Relaxed surfaces of CaIrO3 (Pnma)

Miller indices refer to the conventional cell with roughly a = 5.6 Å, b = 7.6 Å, c = 5.3 Å. A slab's termination, or an adsorbate's site, needn't be the most stable one. Unless it was free, the lattice is the bulk crystal's, which may come from another functional.

A (010) slab (8 Ca, 8 Ir and 24 O atoms, net moment 5.7 μB), relaxed in r2SCAN with the first 20 atoms held:
40
Lattice="5.2961 0 0 0 5.632 0 0 0 28.8272" pbc="T T F"
O 0.373 0.156 6.207
O 2.275 2.972 6.207
Ca 0.081 2.418 6.425
Ca 2.568 5.234 6.425
O 3.629 1.086 7.756
O 4.315 3.902 7.756
Ir 2.66 2.814 8.157
Ir 5.284 5.63 8.157
O 0.976 1.736 8.517
O 1.672 4.552 8.517
Ca 2.541 0.368 10.089
O 3.221 2.587 10.089
Ca 0.107 3.184 10.089
O 4.723 5.403 10.089
O 1.006 1.709 11.595
O 1.642 4.525 11.595
Ir 0 0 12.003
Ir 2.648 2.816 12.003
O 3.654 1.107 12.41
O 4.29 3.923 12.41
O 0.562 0.225 13.914
Ca 5.187 2.458 13.919
O 2.086 3.041 13.914
Ca 2.757 5.274 13.919
O 3.661 1.134 15.405
O 4.283 3.95 15.405
Ir 5.294 0.029 15.834
Ir 2.65 2.845 15.834
O 1.006 1.737 16.225
O 1.642 4.553 16.225
O 3.264 2.584 17.709
O 4.68 5.4 17.709
Ca 2.486 0.377 17.763
Ca 0.162 3.193 17.763
O 1.26 1.72 19.183
O 1.388 4.536 19.183
Ir 5.157 0.321 19.601
Ir 2.787 3.137 19.601
O 3.968 1.686 20.13
O 3.977 4.502 20.13

A (010) slab with H added as an adsorbate (16 Ca, 1 H, 16 Ir and 48 O atoms, net moment 12.4 μB), relaxed in r2SCAN with the first 40 atoms held:
81
Lattice="5.2961 5.632 0 -5.2961 5.632 0 0 0 28.8272" pbc="T T F"
O 2.275 2.972 6.207
O -4.923 5.788 6.207
O 0.373 5.788 6.207
O 2.275 8.604 6.207
Ca 0.081 2.418 6.425
Ca -2.729 5.234 6.425
Ca 2.568 5.234 6.425
Ca 0.081 8.05 6.425
O -0.981 3.902 7.756
O -1.667 6.718 7.756
O 3.629 6.718 7.756
O -0.981 9.534 7.756
Ir -2.636 2.814 8.157
Ir -0.012 5.63 8.157
Ir 5.284 5.63 8.157
Ir -2.636 8.446 8.157
O 0.976 1.736 8.517
O -3.624 4.552 8.517
O 1.672 4.552 8.517
O 0.976 7.368 8.517
O -2.075 2.587 10.089
Ca 0.107 3.184 10.089
O -0.573 5.403 10.089
O 4.723 5.403 10.089
Ca -2.755 6 10.089
Ca 2.541 6 10.089
O -2.075 8.219 10.089
Ca 0.107 8.816 10.089
O 1.006 1.709 11.595
O -3.654 4.525 11.595
O 1.642 4.525 11.595
O 1.006 7.341 11.595
Ir 0 0 12.003
Ir -2.648 2.816 12.003
Ir 2.648 2.816 12.003
Ir 0 5.632 12.003
O -1.006 3.923 12.41
O -1.642 6.739 12.41
O 3.654 6.739 12.41
O -1.006 9.555 12.41
Ca -0.107 2.456 13.916
O 2.093 3.031 13.915
Ca -2.535 5.278 13.918
Ca 2.754 5.272 13.92
O -4.732 5.858 13.911
O 0.558 5.863 13.917
Ca -0.111 8.089 13.919
O 2.084 8.676 13.91
O -1.001 3.948 15.408
O -1.636 6.765 15.413
O 3.656 6.767 15.416
O -1.005 9.584 15.402
Ir 0.006 0.023 15.831
Ir 2.661 2.846 15.839
Ir -2.651 2.859 15.83
Ir -0.001 5.662 15.84
O 1.017 1.726 16.225
O -3.648 4.561 16.223
O 1.659 4.563 16.184
O 1.001 7.376 16.24
O -2.034 2.613 17.715
Ca 0.14 3.182 17.698
O -0.639 5.407 17.721
O 4.696 5.381 17.714
Ca 2.534 6.066 17.664
O -2.034 8.215 17.725
Ca -2.823 6.021 17.767
Ca 0.172 8.825 17.795
O 1.479 4.554 18.986
O 1.209 1.733 19.204
O -3.855 4.535 19.207
O 1.255 7.346 19.237
Ir -0.145 0.272 19.619
Ir -2.488 3.101 19.633
Ir 2.706 3.148 19.586
Ir 0.035 5.798 19.581
O 4.002 4.411 20.133
O -1.369 1.603 20.165
O -1.215 4.403 20.155
O -1.431 7.14 20.207
H -2.04 6.597 20.726

A (010) slab with H added as an adsorbate (16 Ca, 1 H, 16 Ir and 48 O atoms, net moment 10.3 μB), relaxed in r2SCAN with the first 40 atoms held:
81
Lattice="5.2961 5.632 0 -5.2961 5.632 0 0 0 28.8272" pbc="T T F"
O -1.329 1.658 6.199
O -1.319 4.474 6.199
O 3.977 4.474 6.199
O -1.329 7.29 6.199
Ir -0.138 0.294 6.728
Ir -2.51 3.11 6.728
Ir 2.786 3.11 6.728
Ir -0.138 5.926 6.728
O 1.26 1.693 7.141
O -3.908 4.509 7.141
O 1.388 4.509 7.141
O 1.26 7.325 7.141
O -2.032 2.555 8.618
Ca 0.16 3.168 8.561
O -0.616 5.371 8.618
O 4.68 5.371 8.618
Ca -2.808 5.984 8.561
Ca 2.488 5.984 8.561
O -2.032 8.187 8.618
Ca 0.16 8.8 8.561
O 1.006 1.709 10.089
O -3.654 4.525 10.089
O 1.642 4.525 10.089
O 1.006 7.341 10.089
Ir 0 0 10.496
Ir -2.648 2.816 10.496
Ir 2.648 2.816 10.496
Ir 0 5.632 10.496
O -1.006 3.923 10.903
O -1.642 6.739 10.903
O 3.654 6.739 10.903
O -1.006 9.555 10.903
Ca -0.107 2.448 12.41
O 2.075 3.045 12.41
Ca -2.541 5.264 12.41
Ca 2.755 5.264 12.41
O -4.723 5.861 12.41
O 0.573 5.861 12.41
Ca -0.107 8.08 12.41
O 2.075 8.677 12.41
O -0.998 3.92 13.92
O -1.647 6.73 13.923
O 3.654 6.741 13.907
O -1.008 9.546 13.913
Ir -2.644 2.818 14.318
Ir 0.006 5.636 14.326
Ir 5.288 5.63 14.307
Ir -2.65 8.444 14.321
O 1.006 1.699 14.742
O -3.668 4.518 14.734
O 1.647 4.532 14.738
O 1.009 7.35 14.728
O -2.075 2.637 16.231
Ca 0.119 3.202 16.207
O 4.709 5.41 16.197
Ca -2.76 5.988 16.201
Ca 2.524 6.036 16.24
O -2.106 8.194 16.244
Ca 0.075 8.819 16.203
O -0.584 5.402 16.261
O 1.003 7.395 17.746
O 0.923 1.741 17.827
O 1.64 4.527 17.76
O -3.637 4.582 17.807
Ir 5.229 5.63 18.136
Ir 2.61 2.793 18.177
Ir -2.626 2.868 18.176
Ir 0.007 5.653 18.168
O 3.575 6.741 18.52
O -1.031 9.516 18.522
O -1.024 4.025 18.736
O -1.602 6.776 18.709
Ca 0.127 8.146 19.816
Ca -0.031 2.334 19.874
Ca 2.82 5.158 19.897
Ca -2.919 5.306 19.858
O 2.156 2.976 20.131
O 2.285 8.657 20.144
O -5.146 5.696 20.177
O 0.552 5.848 20.224
H 0.043 5.155 20.657

A (010) slab with CO added as an adsorbate (1 C, 16 Ca, 16 Ir and 49 O atoms, net moment 11.7 μB), relaxed in r2SCAN with the first 40 atoms held:
82
Lattice="5.2961 5.632 0 -5.2961 5.632 0 0 0 28.8272" pbc="T T F"
O 2.275 2.972 6.207
O -4.923 5.788 6.207
O 0.373 5.788 6.207
O 2.275 8.604 6.207
Ca 0.081 2.418 6.425
Ca -2.729 5.234 6.425
Ca 2.568 5.234 6.425
Ca 0.081 8.05 6.425
O -0.981 3.902 7.756
O -1.667 6.718 7.756
O 3.629 6.718 7.756
O -0.981 9.534 7.756
Ir -2.636 2.814 8.157
Ir -0.012 5.63 8.157
Ir 5.284 5.63 8.157
Ir -2.636 8.446 8.157
O 0.976 1.736 8.517
O -3.624 4.552 8.517
O 1.672 4.552 8.517
O 0.976 7.368 8.517
O -2.075 2.587 10.089
Ca 0.107 3.184 10.089
O -0.573 5.403 10.089
O 4.723 5.403 10.089
Ca -2.755 6 10.089
Ca 2.541 6 10.089
O -2.075 8.219 10.089
Ca 0.107 8.816 10.089
O 1.006 1.709 11.595
O -3.654 4.525 11.595
O 1.642 4.525 11.595
O 1.006 7.341 11.595
Ir 0 0 12.003
Ir -2.648 2.816 12.003
Ir 2.648 2.816 12.003
Ir 0 5.632 12.003
O -1.006 3.923 12.41
O -1.642 6.739 12.41
O 3.654 6.739 12.41
O -1.006 9.555 12.41
Ca -0.104 2.459 13.924
O 2.088 3.05 13.913
Ca -2.544 5.273 13.919
Ca 2.751 5.276 13.918
O -4.735 5.864 13.915
O 0.558 5.861 13.917
Ca -0.119 8.088 13.93
O 2.077 8.668 13.907
O -1.023 3.95 15.394
O -1.64 6.753 15.419
O 3.648 6.754 15.417
O -1.01 9.578 15.438
Ir -0.016 0.026 15.834
Ir -2.659 2.838 15.825
Ir 2.647 2.844 15.833
Ir 0.005 5.651 15.841
O 0.995 1.743 16.196
O -3.668 4.552 16.193
O 1.651 4.557 16.225
O 0.996 7.368 16.222
O -2.025 2.604 17.686
O -0.596 5.354 17.715
Ca -2.785 5.993 17.701
O -2.019 8.196 17.706
Ca 0.183 3.145 17.783
O 4.761 5.492 17.787
Ca 2.56 5.989 17.783
Ca 0.166 8.852 17.766
O -3.762 4.477 19.149
O 1.298 1.68 19.166
O 1.492 4.478 19.177
O 1.241 7.321 19.161
Ir -2.445 3.005 19.612
Ir 2.843 3.024 19.62
Ir -0.08 5.832 19.601
Ir 0.069 0.166 19.77
O -1.212 4.326 20.143
O -1.362 7.137 20.128
O -1.41 1.506 20.158
O -1.204 9.915 20.202
C -4.708 5.907 21.53
O -4.355 5.973 22.613
